Relaxed structures: monolayer SnSe2 on Mg(0001)

The learned potential PET-MAD placed the sheet on the contact. DFT then relaxed the sheet and the contact's outer planes.

The sheet on a slab of the contact (Mg52Se18Sn9), relaxed in r2SCAN+rVV10:
79
Lattice="11.4486 0 0 -5.7243 9.9147 0 0 0 28.7494" pbc="T T F"
Mg 4.844 0.254 7.03
Mg 7.926 1.017 7.03
Mg -0.44 1.78 7.03
Mg 2.642 2.542 7.03
Mg 5.724 3.305 7.03
Mg 8.807 4.068 7.03
Mg 0.44 4.83 7.03
Mg 3.523 5.593 7.03
Mg 6.605 6.356 7.03
Mg -1.761 7.118 7.03
Mg 1.321 7.881 7.03
Mg 4.403 8.644 7.03
Mg -3.963 9.406 7.03
Mg 0 0 9.624
Mg 3.082 0.763 9.624
Mg 6.165 1.525 9.624
Mg 9.247 2.288 9.624
Mg 0.881 3.051 9.624
Mg 3.963 3.813 9.624
Mg 7.045 4.576 9.624
Mg -1.321 5.339 9.624
Mg 1.761 6.101 9.624
Mg 4.844 6.864 9.624
Mg -3.523 7.627 9.624
Mg -0.44 8.389 9.624
Mg 2.642 9.152 9.624
Mg 4.844 0.254 12.206
Mg 7.926 1.017 12.206
Mg -0.44 1.78 12.206
Mg 2.642 2.542 12.206
Mg 5.724 3.305 12.206
Mg 8.807 4.068 12.206
Mg 0.44 4.83 12.206
Mg 3.523 5.593 12.206
Mg 6.605 6.356 12.206
Mg -1.761 7.118 12.206
Mg 1.321 7.881 12.206
Mg 4.403 8.644 12.206
Mg -3.963 9.406 12.206
Mg -0.883 5.892 14.684
Mg 2.13 6.327 14.736
Mg 6.371 8.067 14.66
Mg 8.405 2.438 14.922
Mg 0.256 3.039 14.929
Mg 4.46 4.678 14.87
Mg 3.84 9.602 14.933
Mg 7.639 5.207 15.041
Mg -1.967 8.733 15.163
Mg 2.931 1.744 15.371
Se 0.505 0.566 15.858
Mg 6.117 0.671 15.859
Se 0.386 7.745 15.949
Se 6.178 3.348 16.055
Se 2.261 4.11 16.19
Se 4.266 7.215 16.16
Se -1.626 4.104 16.26
Se -3.508 7.212 16.53
Se 8.41 0.704 16.994
Se 4.036 0.512 17.304
Mg 2.283 8.149 17.621
Mg 6.056 8.561 17.732
Sn 4.229 3.117 19.128
Sn 0.381 3.038 19.323
Sn 8.077 3.143 19.296
Sn -1.514 6.399 19.458
Sn 0.503 9.506 19.719
Sn -3.609 9.589 19.882
Sn 2.385 6.501 20.021
Sn 6.113 6.587 20.088
Sn 4.322 9.524 20.212
Se 6.104 1.99 20.775
Se 2.382 2.07 20.888
Se 0.37 5.187 21.043
Se 9.928 2.084 21.055
Se 8.116 5.249 21.131
Se -1.532 8.558 21.158
Se 4.239 5.151 21.267
Se 2.281 8.615 21.676
Se 6.197 8.625 21.883

The sheet on a slab of the contact (Mg65Se18Sn9), relaxed in r2SCAN+rVV10:
92
Lattice="11.4486 0 0 -5.7243 9.9147 0 0 0 31.3408" pbc="T T F"
Mg 0 0 7.025
Mg 3.082 0.763 7.025
Mg 6.165 1.525 7.025
Mg 9.247 2.288 7.025
Mg 0.881 3.051 7.025
Mg 3.963 3.813 7.025
Mg 7.045 4.576 7.025
Mg -1.321 5.339 7.025
Mg 1.761 6.101 7.025
Mg 4.844 6.864 7.025
Mg -3.523 7.627 7.025
Mg -0.44 8.389 7.025
Mg 2.642 9.152 7.025
Mg 4.844 0.254 9.653
Mg 7.926 1.017 9.653
Mg -0.44 1.78 9.653
Mg 2.642 2.542 9.653
Mg 5.724 3.305 9.653
Mg 8.807 4.068 9.653
Mg 0.44 4.83 9.653
Mg 3.523 5.593 9.653
Mg 6.605 6.356 9.653
Mg -1.761 7.118 9.653
Mg 1.321 7.881 9.653
Mg 4.403 8.644 9.653
Mg -3.963 9.406 9.653
Mg 0 0 12.217
Mg 3.082 0.763 12.217
Mg 6.165 1.525 12.217
Mg 9.247 2.288 12.217
Mg 0.881 3.051 12.217
Mg 3.963 3.813 12.217
Mg 7.045 4.576 12.217
Mg -1.321 5.339 12.217
Mg 1.761 6.101 12.217
Mg 4.844 6.864 12.217
Mg -3.523 7.627 12.217
Mg -0.44 8.389 12.217
Mg 2.642 9.152 12.217
Mg 4.844 0.254 14.816
Mg 7.926 1.017 14.816
Mg -0.44 1.78 14.816
Mg 2.642 2.542 14.816
Mg 5.724 3.305 14.816
Mg 8.807 4.068 14.816
Mg 0.44 4.83 14.816
Mg 3.523 5.593 14.816
Mg 6.605 6.356 14.816
Mg -1.761 7.118 14.816
Mg 1.321 7.881 14.816
Mg 4.403 8.644 14.816
Mg -3.963 9.406 14.816
Mg 7.525 2.797 17.28
Mg -3.888 7.638 17.348
Mg 0.302 0.343 17.42
Mg 3.353 0.347 17.413
Mg 0.2 3.244 17.478
Mg 3.645 3.248 17.534
Mg -1.556 5.891 17.627
Mg 5.163 6.048 17.55
Mg 0.238 9.016 17.677
Mg 3.38 9.066 17.795
Mg 1.82 6.166 18.051
Se 9.58 1.67 18.348
Se 5.568 1.633 18.451
Se 1.864 1.8 18.792
Se 7.568 4.921 18.772
Se -1.926 8.183 18.831
Se 5.599 8.235 18.875
Se -0.027 4.918 19.394
Se 3.733 4.987 19.37
Se 1.782 8.295 19.543
Mg 9.394 3.539 20.078
Mg 5.738 3.593 20.087
Sn -0.236 7.248 21.947
Sn 3.869 7.261 21.958
Sn -0.139 0.877 22.076
Sn 3.783 0.871 22.077
Sn 7.548 0.904 22.178
Sn -3.91 7.096 22.21
Sn 1.834 3.825 22.265
Sn -2.032 3.956 22.912
Sn 5.675 3.957 22.922
Se 1.817 6.242 23.421
Se -3.906 9.509 23.427
Se -0.062 9.486 23.512
Se 3.711 9.499 23.524
Se -1.981 6.309 23.992
Se 5.61 6.313 23.996
Se -0.003 2.808 24.058
Se 3.658 2.797 24.069
Se 7.548 2.751 24.318
